Relaxed structures from a DFT study of a free-standing (111) film of 5 cation layers cut from rhombohedral (R3) HfO2; indexed on a 5.1 × 5.1 × 5.1 Å cell, bare, faces named by its polarization as cut

They can include metastable forms, forms that only their symmetry keeps from distorting, and reference structures, such as a clean host or a free molecule. Many lattices were held, and may come from another functional. Learned potentials proposed many of the starting structures, and made any amorphous part.

A film (20 Hf and 40 O atoms), relaxed in r2SCAN+rVV10:
60
Lattice="7.1319 0 0 3.5659 6.1764 0 0 0 28.1" pbc="T T F"
O 7.735 5.432 7.022
O 5.38 3.383 7.284
O 1.687 2.865 7.433
O 3.682 5.792 7.47
Hf 3.552 3.679 8.018
Hf 5.341 0.418 8.137
Hf 7.11 3.919 8.125
O 3.621 1.547 8.199
Hf 1.614 0.934 8.257
O 6.91 1.758 8.824
O 9.023 4.846 9.159
O 5.862 5.361 9.153
O 4.056 3.456 9.979
O 1.796 1.507 10.294
O 5.106 0.91 10.398
O 7.2 3.734 10.506
Hf 6.943 1.743 10.97
Hf 5.315 4.783 11.019
Hf 8.721 5.073 11.169
O 3.581 5.812 11.164
Hf 3.512 1.928 11.272
O 6.885 5.974 11.81
O 5.371 2.914 12.077
O 2.298 3.43 12.166
O 7.614 1.525 12.966
O 8.911 5.78 13.292
O 5.09 5.161 13.402
O 3.603 1.779 13.467
Hf 1.712 2.83 14.035
Hf 6.935 5.959 13.972
Hf 5.136 3.151 14.122
O 7.122 3.871 14.127
Hf 7.051 0.005 14.245
O 3.303 4.019 14.783
O 1.814 0.975 15.081
O 5.835 1.521 15.159
O 7.6 5.756 15.961
O 5.332 3.862 16.253
O 8.625 3.219 16.375
O 3.577 6.032 16.452
Hf 3.36 4.025 16.943
Hf 5.249 0.88 17.024
Hf 1.562 1.212 17.124
O 3.534 1.939 17.112
Hf 7.024 4.241 17.223
O 6.841 2.09 17.776
O 8.946 5.191 18.074
O 5.808 5.743 18.151
O 4.024 3.881 18.914
O 1.728 1.88 19.248
O 5.058 1.227 19.28
O 7.145 4.084 19.399
Hf 6.824 2.085 19.855
Hf 5.335 5.134 20.048
Hf 8.695 5.371 20.099
Hf 3.444 2.372 20.202
O 7.138 0.092 20.46
O 3.37 0.122 20.843
O 5.366 3.214 20.974
O 2.303 3.777 21.078

A film (20 Hf and 40 O atoms), relaxed in r2SCAN+rVV10:
60
Lattice="7.1319 0 0 3.5659 6.1764 0 0 0 27.4" pbc="T T F"
O 0.173 0.067 6.975
O 5.521 3.159 6.98
O 1.753 3.027 7.152
O 7.104 6.111 7.151
Hf 1.814 1.002 7.819
Hf 7.164 4.091 7.816
Hf 5.431 1.017 7.885
Hf 3.649 4.106 7.884
O 3.773 2.126 8.497
O 9.127 5.219 8.503
O 7.064 1.977 8.696
O 5.279 5.073 8.698
O 1.955 1.09 9.895
O 7.304 4.173 9.889
O 5.247 0.924 10.109
O 3.466 4.006 10.106
Hf 3.592 2.024 10.737
Hf 8.941 5.111 10.738
Hf 7.165 2.03 10.758
Hf 5.382 5.118 10.758
O 0.167 0.047 11.365
O 5.519 3.14 11.372
O 8.792 2.979 11.612
O 7.012 6.058 11.609
O 3.715 2.096 12.828
O 9.064 5.191 12.833
O 6.971 1.916 13.086
O 5.189 5.011 13.091
Hf 1.77 3.035 13.692
Hf 5.331 3.031 13.707
Hf 3.549 6.12 13.707
Hf 7.119 6.123 13.693
O 1.914 1.062 14.314
O 7.261 4.144 14.308
O 5.167 0.884 14.572
O 3.387 3.963 14.568
O 0.092 0 15.787
O 5.439 3.097 15.791
O 8.716 2.931 16.034
O 6.931 6.014 16.029
Hf 1.719 0.948 16.642
Hf 7.069 4.036 16.641
Hf 5.292 0.955 16.662
Hf 3.509 4.043 16.662
O 3.636 2.055 17.29
O 8.985 5.148 17.293
O 6.93 1.888 17.506
O 5.145 4.983 17.511
O 1.821 1.002 18.704
O 7.171 4.082 18.701
O 5.11 0.852 18.902
O 3.323 3.935 18.897
Hf 3.454 1.961 19.515
Hf 8.801 5.048 19.515
Hf 7.07 1.976 19.581
Hf 5.286 5.064 19.584
O 5.347 3.044 20.249
O 3.565 6.128 20.247
O 8.709 2.912 20.425
O 6.929 5.996 20.42

A film (20 Hf and 40 O atoms), relaxed in r2SCAN+rVV10:
60
Lattice="7.1319 0 0 3.5659 6.1764 0 0 0 27.4" pbc="T T F"
O 0.164 0.09 6.987
O 5.51 3.179 6.981
O 8.872 3.054 7.157
O 7.087 6.147 7.157
Hf 1.801 1.033 7.821
Hf 7.148 4.12 7.824
Hf 5.411 1.057 7.889
Hf 3.63 4.146 7.888
O 3.761 2.164 8.508
O 9.104 5.249 8.5
O 7.049 2.012 8.7
O 5.272 5.091 8.701
O 1.94 1.114 9.892
O 7.292 4.203 9.899
O 5.234 0.952 10.11
O 3.448 4.046 10.11
Hf 3.576 2.057 10.74
Hf 8.925 5.146 10.739
Hf 7.15 2.062 10.761
Hf 5.367 5.151 10.762
O 0.156 0.083 11.374
O 5.5 3.168 11.367
O 8.784 3 11.611
O 6.996 6.097 11.611
O 3.703 2.131 12.834
O 9.05 5.217 12.829
O 6.958 1.953 13.088
O 5.177 5.037 13.088
Hf 5.319 3.063 13.706
Hf 8.89 3.066 13.694
Hf 7.107 6.154 13.693
Hf 10.667 6.151 13.705
O 1.898 1.088 14.308
O 7.25 4.178 14.312
O 5.159 0.908 14.568
O 3.372 4.004 14.569
O 0.077 0.04 15.79
O 5.426 3.124 15.787
O 8.705 2.957 16.028
O 6.922 6.048 16.029
Hf 1.709 0.978 16.639
Hf 7.058 4.066 16.638
Hf 5.284 0.982 16.66
Hf 3.5 4.071 16.66
O 3.627 2.086 17.29
O 8.975 5.171 17.288
O 6.915 1.93 17.506
O 5.133 5.015 17.504
O 1.806 1.036 18.699
O 7.153 4.127 18.699
O 5.1 0.874 18.895
O 3.318 3.965 18.897
Hf 3.451 1.978 19.51
Hf 8.798 5.065 19.512
Hf 7.057 2.009 19.579
Hf 5.275 5.098 19.578
O 5.337 3.072 20.244
O 10.686 6.162 20.244
O 8.691 2.957 20.417
O 6.908 6.045 20.419
